Relaxed surfaces of SrPd2Sn4 (Cmcm)

Miller indices refer to the conventional cell with roughly a = 16.8 Å, b = 6.5 Å, c = 6.2 Å. A slab's termination, or an adsorbate's site, needn't be the most stable one. Unless it was free, the lattice is the bulk crystal's, which may come from another functional.

A (100) slab (16 Pd, 32 Sn and 8 Sr atoms), relaxed in r2SCAN+rVV10:
56
Lattice="6.1428 0 0 0 12.8104 0 0 0 31.9516" pbc="T T F"
Sr 1.536 7.786 7.892
Sr 4.607 11.429 7.892
Sn 4.607 8.184 9.12
Sn 1.536 11.031 9.12
Sn 4.607 1.737 9.24
Sn 1.536 4.668 9.24
Pd 0.005 6.471 10.594
Pd 3.066 6.471 10.594
Pd 3.077 12.744 10.594
Pd 6.138 12.744 10.594
Sn 1.536 2.221 10.849
Sn 4.607 4.184 10.849
Sn 1.536 8.736 11.051
Sn 4.607 10.479 11.051
Sn 4.607 0.998 12.607
Sn 1.536 5.407 12.607
Sn 4.607 7.395 12.684
Sn 1.536 11.821 12.684
Pd 0 3.203 13.063
Pd 3.071 3.203 13.063
Pd 0 9.608 13.196
Pd 3.071 9.608 13.196
Sn 1.536 1.435 14.424
Sn 4.607 4.97 14.424
Sn 1.536 7.775 14.467
Sn 4.607 11.441 14.467
Sr 4.607 1.829 15.976
Sr 1.536 4.576 15.976
Sr 4.607 8.21 15.976
Sr 1.536 11.005 15.976
Sn 1.536 1.435 17.528
Sn 4.607 4.97 17.528
Sn 1.536 7.775 17.485
Sn 4.607 11.441 17.485
Pd 0 9.608 18.756
Pd 3.071 9.608 18.756
Pd 0 3.203 18.888
Pd 3.071 3.203 18.888
Sn 4.607 0.998 19.344
Sn 1.536 5.407 19.344
Sn 4.607 7.395 19.268
Sn 1.536 11.821 19.268
Sn 1.536 8.736 20.901
Sn 4.607 10.479 20.901
Sn 1.536 2.221 21.103
Sn 4.607 4.184 21.103
Pd 0.005 6.471 21.358
Pd 3.066 6.471 21.358
Pd 3.077 12.744 21.358
Pd 6.138 12.744 21.358
Sn 4.607 1.737 22.712
Sn 1.536 4.668 22.712
Sn 4.607 8.184 22.832
Sn 1.536 11.031 22.832
Sr 1.536 7.786 24.06
Sr 4.607 11.429 24.06

A (100) slab (8 Pd, 16 Sn and 4 Sr atoms), relaxed in r2SCAN+rVV10 with the first 10 atoms held:
28
Lattice="6.1428 0 0 0 6.4052 0 0 0 30.446" pbc="T T F"
Sn 4.607 0.967 12.652
Sn 1.536 5.438 12.652
Pd 0 3.203 13.126
Pd 3.071 3.203 13.126
Sn 1.536 1.406 14.47
Sn 4.607 4.999 14.47
Sr 4.607 1.82 15.976
Sr 1.536 4.585 15.976
Sn 1.536 1.406 17.481
Sn 4.607 4.999 17.481
Sr 1.536 1.47 7.829
Sr 4.607 4.936 7.829
Sn 4.607 1.742 9.096
Sn 1.536 4.664 9.096
Pd 0 0 10.556
Pd 3.071 0 10.556
Sn 1.536 2.287 11.023
Sn 4.607 4.118 11.023
Pd 0 3.203 18.796
Pd 3.071 3.203 18.796
Sn 4.607 1.012 19.23
Sn 1.536 5.393 19.23
Sn 1.536 2.242 21.03
Sn 4.607 4.163 21.03
Pd 0 0 21.248
Pd 3.071 0 21.248
Sn 4.607 1.715 22.639
Sn 1.536 4.69 22.639

A (201) slab (12 Pd, 24 Sn and 6 Sr atoms), relaxed in r2SCAN+rVV10:
42
Lattice="6.4052 0 0 3.2026 10.3064 0 0 0 29.5258" pbc="T T F"
Sn 5.358 9.725 7.856
Sn 1.927 5.735 8.267
Sr 5.155 0.983 8.401
Pd 3.362 8.081 8.521
Pd 6.489 4.08 9.261
Sn 5.321 6.49 9.261
Sn 1.829 2.023 9.397
Sn 7.583 8.319 10.001
Sn 4.112 3.546 10.571
Pd 3.06 6.16 10.773
Sr 4.465 9.392 11.122
Pd 6.407 2.231 11.509
Sn 7.371 4.768 11.699
Sn 4.575 0.312 11.935
Sn 5.022 6.351 12.629
Sn 2.236 1.745 13.021
Pd 3.258 4.335 13.11
Sr 8.173 7.576 13.493
Pd 6.382 0.46 14.002
Sn 5.47 3.051 14.023
Sn 4.975 8.772 14.418
Sn 1.43 4.519 15.108
Pd 3.226 2.524 15.523
Sn 7.341 10.239 15.503
Sr 4.637 5.714 16.033
Pd 3.147 8.956 16.416
Sn 0.966 1.239 16.504
Sn 7.789 6.94 16.897
Sn 5.033 2.673 17.591
Sn 5.44 8.523 17.827
Pd 3.201 0.753 18.017
Sr 1.941 3.898 18.404
Pd 3.345 7.131 18.753
Sn 8.698 9.745 18.955
Sn 5.227 4.972 19.525
Sn 1.373 0.961 20.128
Sn 7.49 6.8 20.265
Pd 6.322 9.21 20.265
Pd 3.043 5.21 21.004
Sr 4.453 2.001 21.125
Sn 4.478 7.556 21.259
Sn 7.452 3.566 21.669

A (110) slab (8 Pd, 16 Sn and 4 Sr atoms), relaxed in r2SCAN+rVV10 with the first 10 atoms held:
28
Lattice="6.1428 0 0 0 8.8739 0 0 0 26.8763" pbc="T T F"
Sn 1.536 3.907 11.869
Pd 0 6.216 12.013
Pd 3.071 6.216 12.013
Sn 4.607 2.052 12.116
Sr 1.536 0.499 12.274
Sn 4.607 8.118 13.203
Sn 4.607 4.605 13.674
Sn 1.536 6.58 14.268
Sn 1.536 3.067 14.739
Sr 4.607 1.813 15.668
Sn 4.607 3.145 7.738
Sn 1.536 4.31 8.261
Sn 1.536 0.892 8.61
Sr 4.607 8.509 9.539
Sn 1.536 6.886 9.836
Pd 0.014 2.646 10.018
Pd 3.058 2.646 10.018
Sn 4.607 5.066 10.014
Sn 1.536 0.287 15.704
Pd 0.01 4.973 15.948
Pd 3.062 4.973 15.948
Sn 4.607 7.242 16.156
Sn 1.536 6.34 17.847
Pd 0.047 8.636 17.807
Pd 3.024 8.636 17.807
Sn 4.607 4.322 18.146
Sr 1.536 2.789 18.341
Sn 4.607 1.486 19.044

A (311) slab (12 Pd, 24 Sn and 6 Sr atoms), relaxed in r2SCAN+rVV10:
42
Lattice="8.8747 0 0 1.9403 10.6167 0 0 0 25.7433" pbc="T T F"
Sn 1.214 1.957 8.036
Pd 3.901 1.363 8.2
Sn 6.545 1.472 8.413
Sn 10.324 9.727 8.568
Sn 6.214 9.485 8.814
Sr 3.844 7.114 9.176
Sr 8.496 6.88 9.354
Pd 8.301 3.34 9.539
Pd 3.827 10.485 9.636
Sn 1.882 4.433 9.972
Sn 5.936 4.498 9.996
Sn 3.441 2.005 10.693
Sn 8.828 1.219 11.113
Sn 7.956 9.889 11.132
Pd 6.165 2.021 11.173
Pd 1.742 9.107 11.255
Sn 6.203 6.777 11.918
Sn 4.458 9.168 11.862
Sn 2.06 6.594 12.172
Sr 8.468 4.194 12.651
Pd 8.551 7.782 12.814
Pd 4.204 0.55 12.929
Sr 4.287 4.137 13.092
Sn 1.821 1.738 13.572
Sn 6.552 1.554 13.825
Sn 10.238 9.78 13.881
Pd 4.079 9.841 14.488
Pd 6.591 6.31 14.571
Sn 3.928 7.112 14.631
Sn 6.74 9.059 14.611
Sn 9.315 6.326 15.05
Sn 6.82 3.833 15.747
Sn 1.998 3.899 15.771
Pd 1.994 8.463 16.107
Pd 4.454 4.991 16.205
Sr 4.259 1.451 16.389
Sr 8.911 1.217 16.567
Sn 8.482 9.463 16.929
Sn 4.372 9.221 17.176
Sn 6.211 6.859 17.33
Pd 8.854 6.968 17.543
Sn 2.667 6.374 17.708

A (401) slab (12 Pd, 24 Sn and 6 Sr atoms), relaxed in r2SCAN+rVV10:
42
Lattice="6.4052 0 0 3.2026 14.8129 0 0 0 25.3296" pbc="T T F"
Sn 7.613 8.77 7.973
Sn 1.319 5.197 8.075
Sr 1.752 1.855 8.316
Pd 3.128 7.034 8.576
Sn 4.757 13.12 8.663
Pd 6.316 10.976 8.927
Sn 4.263 9.371 9.122
Sn 4.956 2.581 9.498
Sn 5.405 6.009 9.595
Sr 7.974 13.949 9.735
Pd 3.159 4.546 10.036
Sn 8.355 10.507 10.54
Pd 6.437 8.483 10.578
Sn 2.124 6.862 11.038
Sn 0.84 3.599 11.132
Sn 4.759 14.795 11.093
Pd 3.173 2.129 11.569
Sr 5.096 11.455 11.73
Pd 6.26 5.977 12.247
Sn 4.505 8.014 12.382
Sn 5.546 1.106 12.573
Sn 4.062 4.459 12.757
Sn 8.306 12.365 12.947
Pd 6.55 14.401 13.082
Sr 7.715 8.923 13.599
Pd 6.434 3.436 13.761
Sn 2.363 1.967 14.198
Sn 1.646 5.583 14.236
Sn 4.281 13.516 14.291
Sn 4.456 9.872 14.789
Pd 6.373 11.895 14.751
Pd 6.449 1.02 15.293
Sr 4.837 6.43 15.595
Sn 7.406 14.37 15.734
Sn 4.652 2.984 15.832
Sn 8.547 11.007 16.208
Pd 6.494 9.402 16.403
Sn 1.648 7.259 16.667
Pd 3.277 13.345 16.753
Sr 1.45 3.711 17.013
Sn 1.884 0.368 17.254
Sn 5.197 11.609 17.357

A (101) slab (16 Pd, 32 Sn and 8 Sr atoms), relaxed in r2SCAN+rVV10:
56
Lattice="6.4052 0 0 0 17.6547 0 0 0 26.3516" pbc="T T F"
Sn 1.156 7.053 7.933
Sn 2.047 15.88 7.933
Sn 4.388 0.041 8.46
Sn 5.22 8.869 8.46
Sr 1.262 1.633 8.629
Sr 1.941 10.46 8.629
Pd 0.001 4.818 8.713
Pd 3.202 13.646 8.713
Sn 4.551 2.92 9.213
Sn 5.056 11.747 9.213
Pd 3.297 7.369 9.507
Pd 6.31 16.197 9.507
Sn 2.268 4.69 10.079
Sn 0.935 13.517 10.079
Sn 5.401 6.22 10.72
Sn 4.206 15.047 10.72
Sn 1.309 7.983 11.149
Sn 1.894 16.811 11.149
Pd 6.305 3.657 11.305
Pd 3.303 12.485 11.305
Sr 5.014 0.573 11.805
Sr 4.594 9.4 11.805
Sn 1.768 1.955 12.18
Sn 1.434 10.783 12.18
Pd 3.129 6.183 12.254
Pd 0.074 15.01 12.254
Sn 4.083 3.673 12.914
Sn 5.524 12.5 12.914
Sn 0.881 5.154 13.438
Sn 2.322 13.982 13.438
Pd 6.331 2.644 14.098
Pd 3.276 11.472 14.098
Sn 4.971 6.872 14.172
Sn 4.637 15.699 14.172
Sr 1.811 8.254 14.546
Sr 1.391 17.082 14.546
Pd 3.102 5.17 15.047
Pd 0.101 13.997 15.047
Sn 4.511 0.844 15.202
Sn 5.097 9.671 15.202
Sn 2.199 2.608 15.631
Sn 1.004 11.435 15.631
Sn 5.47 4.138 16.272
Sn 4.137 12.965 16.272
Pd 0.095 1.458 16.844
Pd 3.108 10.285 16.844
Sn 1.349 5.907 17.139
Sn 1.854 14.735 17.139
Pd 3.203 4.009 17.639
Pd -0.001 12.836 17.639
Sr 4.464 7.194 17.722
Sr 5.144 16.022 17.722
Sn 1.185 8.786 17.892
Sn 2.017 17.613 17.892
Sn 4.358 1.775 18.419
Sn 5.25 10.602 18.419

A (510) slab (16 Pd, 32 Sn and 8 Sr atoms), relaxed in r2SCAN+rVV10:
56
Lattice="6.1428 0 0 0 18.0252 0 0 0 26.2993" pbc="T T F"
Sn 4.607 17.527 7.799
Sn 4.607 7.582 7.989
Sn 4.607 3.196 8.065
Sr 4.607 11.168 8.095
Sn 4.607 14.65 8.272
Pd 3.101 5.421 8.557
Pd 6.113 5.421 8.557
Sn 1.536 10.266 9.164
Sn 1.536 17.034 9.336
Pd 3.118 1.191 9.381
Pd 6.097 1.191 9.381
Sr 1.536 13.66 9.355
Sn 1.536 3.396 9.549
Sn 1.536 7.386 9.566
Sn 4.607 8.898 10.636
Sn 4.607 5.242 10.75
Sn 4.607 13.324 10.914
Sr 4.607 16.777 11.185
Sn 4.607 2.353 11.3
Pd 3.085 11.104 11.268
Pd 6.129 11.104 11.268
Pd 0.056 7.056 11.994
Pd 3.015 7.056 11.994
Sn 1.536 4.794 12.222
Sr 1.536 1.207 12.307
Sn 1.536 15.808 12.261
Sn 1.536 9.268 12.611
Sn 1.536 12.851 12.708
Sn 4.607 10.864 13.591
Sn 4.607 14.447 13.688
Sr 4.607 4.483 13.992
Sn 4.607 7.908 14.038
Sn 4.607 0.896 14.077
Pd 3.128 16.659 14.305
Pd 6.087 16.659 14.305
Sn 1.536 3.337 15
Pd 0.014 12.612 15.031
Pd 3.057 12.612 15.031
Sr 1.536 6.938 15.114
Sn 1.536 10.391 15.386
Sn 1.536 0.448 15.549
Sn 1.536 14.818 15.663
Sn 4.607 16.33 16.734
Sn 4.607 2.294 16.75
Pd 0.046 4.5 16.919
Pd 3.025 4.5 16.919
Sr 4.607 10.055 16.945
Sn 4.607 6.682 16.963
Sn 4.607 13.449 17.136
Pd 0.03 0.269 17.742
Pd 3.042 0.269 17.742
Sn 1.536 9.065 18.028
Sn 1.536 2.494 18.234
Sr 1.536 12.547 18.204
Sn 1.536 16.133 18.31
Sn 1.536 6.188 18.5

A (310) slab (12 Pd, 24 Sn and 6 Sr atoms), relaxed in r2SCAN+rVV10 with the first 14 atoms held:
42
Lattice="6.1428 0 0 0 12.6807 0 0 0 27.2414" pbc="T T F"
Sn 1.536 10.326 11.88
Sn 1.536 0.631 12.052
Sn 4.607 5.318 12.115
Sn 4.607 8.304 12.286
Sr 1.536 4.022 12.986
Sn 4.607 11.792 13.143
Sn 1.536 7.449 13.95
Pd 0 9.687 14.104
Pd 3.071 9.687 14.104
Pd 0 1.115 14.242
Pd 3.071 1.115 14.242
Sn 4.607 3.353 14.396
Sn 1.536 11.69 15.204
Sr 4.607 6.78 15.361
Sn 1.536 4.904 7.572
Sn 4.607 0.551 8.009
Sn 4.607 3.522 8.021
Sn 1.536 7.866 8.08
Sr 1.536 11.666 8.585
Sn 4.607 6.904 9.055
Sn 1.536 2.405 9.5
Pd 0.024 4.715 9.986
Pd 3.047 4.715 9.986
Pd 0.016 8.95 10.104
Pd 3.055 8.95 10.104
Sn 4.607 11.228 10.158
Sn 1.536 6.77 11.021
Sr 4.607 1.939 11.216
Sn 1.536 2.484 15.995
Sn 1.536 5.419 16.105
Sn 4.607 10.053 16.337
Sn 4.607 0.369 16.424
Sr 1.536 8.845 17.292
Sn 4.607 3.92 17.423
Pd 0.028 1.792 18.127
Pd 3.044 1.792 18.127
Pd 3.109 6.017 18.159
Pd 6.105 6.017 18.159
Sn 1.536 12.227 18.167
Sn 4.607 8.214 18.705
Sn 1.536 3.936 19.017
Sr 4.607 11.595 19.431

A (111) slab (12 Pd, 24 Sn and 6 Sr atoms), relaxed in r2SCAN+rVV10:
42
Lattice="8.8747 0 0 -2.3114 8.5675 0 0 0 27.955" pbc="T T F"
Sr 0.233 0.628 7.789
Sn -0.626 3.992 8.211
Pd 2.021 3.3 8.589
Sn 4.662 3.714 8.804
Pd 6.519 5.889 9.046
Sn 4.186 7.196 9.087
Sn 0.128 7.061 9.209
Sn 6.456 1.554 9.888
Sn 2.407 1.342 10.283
Pd -0.006 2.661 10.555
Sn 1.652 4.97 10.607
Pd 4.342 5.278 11.105
Sn 7.031 4.609 11.343
Sr 6.507 8.008 11.679
Sr 2.412 7.974 11.945
Sn 4.097 2.781 12.238
Pd 6.763 2.157 12.594
Sn 0.567 2.469 13.18
Pd 2.276 4.66 13.282
Sn -0.082 5.997 13.393
Sn 4.623 5.968 13.734
Sn 2.311 0.305 14.221
Sn 7.017 0.276 14.562
Pd 4.659 1.614 14.673
Sn 6.367 3.804 14.776
Pd 0.172 4.117 15.362
Sn 2.838 3.492 15.717
Sr 2.211 6.867 16.01
Sr 6.991 6.833 16.276
Sn -0.096 1.665 16.612
Pd 2.593 0.996 16.85
Sn 5.282 1.303 17.348
Pd 6.94 3.612 17.4
Sn 4.527 4.931 17.672
Sn 0.478 4.72 18.067
Sn 4.495 7.78 18.746
Pd 0.415 0.385 18.909
Sn 0.436 7.645 18.868
Sn 2.273 2.559 19.151
Pd 4.913 2.973 19.366
Sn 7.56 2.281 19.744
Sr 6.701 5.646 20.166

A (010) slab (16 Pd, 32 Sn and 8 Sr atoms), relaxed in r2SCAN+rVV10:
56
Lattice="6.1428 0 0 0 16.5516 0 0 0 29.478" pbc="T T F"
Sn 4.607 3.974 8.047
Sn 1.536 1.534 8.177
Sn 1.536 15.133 8.335
Sr 4.607 0.056 8.542
Sn 1.536 4.844 8.927
Pd 3.081 2.738 10.058
Pd 6.133 2.738 10.058
Pd 3.128 13.924 10.062
Pd 6.086 13.924 10.062
Sn 4.607 11.744 10.793
Sn 4.607 4.991 10.861
Sn 1.536 9.733 11.137
Sn 1.536 6.655 11.315
Sr 1.536 16.545 11.439
Sr 4.607 8.282 11.622
Sn 4.607 1.485 11.874
Sn 4.607 15.091 11.904
Sn 1.536 13.106 12.049
Sn 1.536 3.288 12.212
Pd 3.085 11.039 13.028
Pd 6.129 11.039 13.028
Pd 3.089 5.313 13.175
Pd 6.125 5.313 13.175
Sn 4.607 13.124 14.094
Sn 4.607 3.259 14.228
Sr 1.536 8.185 14.416
Sn 1.536 14.945 14.493
Sn 1.536 1.434 14.621
Sn 4.607 9.71 14.857
Sn 4.607 6.669 14.985
Sr 4.607 16.461 15.062
Sn 1.536 11.535 15.25
Sn 1.536 4.849 15.384
Pd 0.017 13.589 16.303
Pd 3.054 13.589 16.303
Pd 0.014 2.763 16.45
Pd 3.057 2.763 16.45
Sn 4.607 11.564 17.266
Sn 4.607 4.831 17.429
Sn 1.536 6.815 17.574
Sn 1.536 9.761 17.604
Sr 1.536 0.007 17.856
Sr 4.607 8.269 18.039
Sn 4.607 14.931 18.164
Sn 4.607 1.457 18.341
Sn 1.536 13.267 18.617
Sn 1.536 3.468 18.685
Pd 0.057 5.649 19.417
Pd 3.015 5.649 19.417
Pd 0.009 11.014 19.42
Pd 3.062 11.014 19.42
Sn 4.607 13.119 20.551
Sr 1.536 8.332 20.936
Sn 4.607 6.857 21.143
Sn 4.607 9.81 21.301
Sn 1.536 12.249 21.431
